Relaxed crystal structures

In3AsP2 (Imm2), relaxed in r2SCAN:
{"group": "Imm2", "cell": {"a": 4.222, "b": 12.671, "c": 5.973}, "sites": [["In", "2b", 0, 0.5, 0.24], ["In", "4d", 0, 0.1705, 0.255], ["As", "2a", 0, 0, 0.0013], ["P", "4d", 0, 0.3326, -0.0005]]}

In3AsP2 (Imm2), relaxed in r2SCANh:
{"group": "Imm2", "cell": {"a": 4.214, "b": 12.646, "c": 5.948}, "sites": [["In", "2b", 0, 0.5, 0.24], ["In", "4d", 0, 0.1705, 0.2548], ["As", "2a", 0, 0, 0.0012], ["P", "4d", 0, 0.3327, -0.0007]]}

In3Ga3As2P4 (I-42d), relaxed in r2SCAN:
{"group": "I-42d", "cell": {"a": 5.758, "c": 34.263}, "sites": [["Ga", "4a", 0, 0, 0], ["Ga", "8c", 0, 0, 0.3312], ["In", "4b", 0, 0, 0.5], ["In", "8c", 0, 0, 0.1683], ["As", "8d", 0.2769, 0.25, 0.125], ["P", "16e", 0.2766, 0.2505, 0.4593]]}

In2Ga2AsP3 (C2), relaxed in r2SCAN:
{"group": "C2", "cell": {"a": 12.727, "b": 5.741, "c": 5.742, "beta": 116.59}, "sites": [["Ga", "4c", 0.8725, 0.9955, 0.6161], ["In", "4c", 0.8734, 0.5066, 0.1281], ["As", "2a", 0, 0.2233, 0], ["P", "2b", 0, 0.7773, 0.5], ["P", "4c", 0.75, 0.2504, 0.2765]]}

CdZn2Ge3As2P4 (I-42d), relaxed in r2SCAN:
{"group": "I-42d", "cell": {"a": 5.619, "c": 32.855}, "sites": [["Ge", "4a", 0, 0, 0], ["Ge", "8c", 0, 0, 0.3322], ["Cd", "4b", 0, 0, 0.5], ["Zn", "8c", 0, 0, 0.1684], ["As", "8d", 0.253, 0.25, 0.125], ["P", "16e", 0.2678, 0.2608, 0.4573]]}

CdZnGe2AsP3 (P1), relaxed in r2SCAN:
{"group": "P1", "cell": {"a": 6.78, "b": 6.764, "c": 6.747, "alpha": 130.7, "beta": 130.49, "gamma": 72.4}, "sites": [["Ge", "1a", 0.993, 0.993, 0.9908], ["Ge", "1a", 0.7547, 0.2459, 0.5], ["Cd", "1a", 0.5037, 0.5027, 0.0172], ["Zn", "1a", 0.2439, 0.7622, 0.4994], ["As", "1a", 0.3671, 0.3672, 0.4759], ["P", "1a", 0.891, 0.8973, 0.5292], ["P", "1a", 0.6389, 0.105, 0.0063], ["P", "1a", 0.0982, 0.63, 0.9894]]}

CdZn2Ge3As2P4 (Fdd2), relaxed in r2SCAN:
{"group": "Fdd2", "cell": {"a": 7.919, "b": 23.867, "c": 10.949}, "sites": [["Ge", "8a", 0, 0, 0], ["Ge", "16b", 0.0049, 0.3334, 0.0031], ["Cd", "8a", 0, 0, 0.4889], ["Zn", "16b", 0, 0.3391, 0.5081], ["As", "16b", 0.242, 1.0026, 0.1346], ["P", "16b", 0.2478, 0.3315, 0.1281], ["P", "16b", 0.2419, 0.6593, 0.1197]]}
